Relaxed structures: CuHgF5

In CuHgF5, one F atom in 20 (next to 2 Cu) was replaced by S or Br. All runs used one cell of 28 atoms, in which the atoms and the lattice relaxed.

CuHgF5 (P-1), spin-polarized, relaxed in PBEsol:
{"group": "P-1", "cell": {"a": 3.792, "b": 5.34, "c": 5.476, "alpha": 92.07, "beta": 109.88, "gamma": 110.47}, "sites": [["Cu", "1a", 0, 0, 0], ["F", "1d", 0.5, 0, 0], ["F", "2i", 0.069, 0.3066, 0.8323], ["F", "2i", 0.2775, 0.2381, 0.3325], ["Hg", "1g", 0, 0.5, 0.5]]}

Br substituting for F (next to 2 Cu) in CuHgF5 (P-1), 1 in 20, spin-polarized, relaxed in PBEsol:
28
Lattice="-5.8892 5.0259 -0.056 3.9406 4.221 -4.9934 -5.822 -0.9867 -5.0338" pbc="T T T"
F -5.197 4.741 -9.078
F -7.674 6.897 -8.718
F -2.228 4.481 -8.646
Hg -5.821 6.251 -7.635
Hg -9.763 6.087 -7.523
Hg -1.927 6.175 -7.439
F -7.882 5.137 -6.674
F 0.213 5.163 -6.647
F -4.122 5.434 -6.414
F -3.547 2.837 -6.315
F -0.261 2.644 -5.995
F -6.007 3.757 -5.371
F 2.16 3.794 -5.223
Cu -11.65 4.024 -5.075
Cu -7.858 4.079 -5.086
Cu -4.153 4.096 -5.056
Cu 0.295 4.161 -5.043
F -9.757 4.337 -4.859
Br -1.94 4.843 -4.582
F -7.484 5.67 -4.114
F -4.534 5.42 -3.757
F -4.009 2.767 -3.715
F -7.764 3.052 -3.494
F 0.202 3.134 -3.431
Hg -1.914 2.132 -2.605
F -5.418 3.7 -1.355
F -0.049 1.34 -1.302
F -2.41 3.529 -1.103
